Relaxed point defects in HgMo6Se8 (R-3)

Each is one defect in a periodic cell, named by the atoms that it adds and removes. Nearby atoms may have rearranged, and its site needn't be the most stable one. Unless it was free, the lattice is the bulk crystal's, which may come from another functional.

One Se vacancy (Hg4Mo24Se31), relaxed in r2SCAN:
59
Lattice="0 0 -11.2391 -9.977 5.7602 -3.7464 0 11.5204 3.7464" pbc="T T T"
Mo -4.14 4.15 -12.054
Se -6.314 5.608 -12.104
Mo -9.29 10.078 -11.987
Mo -9.081 12.826 -11.982
Mo -8.439 5.626 -10.423
Se -2.968 6.019 -10.443
Se -8.245 8.19 -10.377
Se -8.024 14.755 -10.343
Se -9.952 11.516 -10.027
Hg 0 0 -9.224
Se -4.956 8.637 -8.684
Se -1.7 3.248 -8.358
Se -1.223 8.485 -8.36
Se -6.986 5.468 -8.34
Mo -1.524 5.86 -8.308
Se -6.716 11.955 -8.277
Mo -9.102 7.015 -8.228
Mo -4.306 12.972 -8.235
Mo -6.581 14.526 -8.24
Hg -9.962 11.483 -7.483
Mo -0.653 1.399 -6.677
Se -3.729 5.94 -6.697
Mo -5.881 7.354 -6.724
Mo -3.396 8.539 -6.724
Mo -5.637 10.042 -6.666
Se -7.976 8.889 -6.593
Se -3.164 11.092 -6.596
Se -8.739 14.566 -6.631
Se -5.004 14.381 -6.281
Se -5.001 2.91 -4.938
Se -1.243 2.737 -4.593
Se -6.737 6.219 -4.614
Mo -4.313 7.271 -4.561
Se -1.964 8.424 -4.611
Mo -6.567 8.763 -4.489
Mo -4.083 9.956 -4.494
Se -6.242 11.359 -4.53
Mo -9.327 15.896 -4.481
Hg -5.028 14.407 -3.737
Mo -3.429 2.751 -2.977
Mo -5.697 4.31 -2.978
Se -3.28 5.321 -2.95
Mo -0.885 10.256 -2.93
Mo -8.438 11.381 -2.919
Se -2.97 11.806 -2.884
Se -8.766 8.714 -2.85
Se -8.268 13.984 -2.847
Se -4.997 8.664 -2.534
Se 0 0 -2.445
Se -0.019 5.734 -1.192
Se -2.017 2.577 -0.868
Se -1.749 9.076 -0.847
Se -6.995 11.247 -0.784
Mo -1.524 11.65 -0.735
Hg -4.963 8.672 0.01
Mo -0.884 4.432 0.768
Mo -0.668 7.176 0.769
Mo -5.878 13.137 0.827
Se -3.71 11.689 0.9
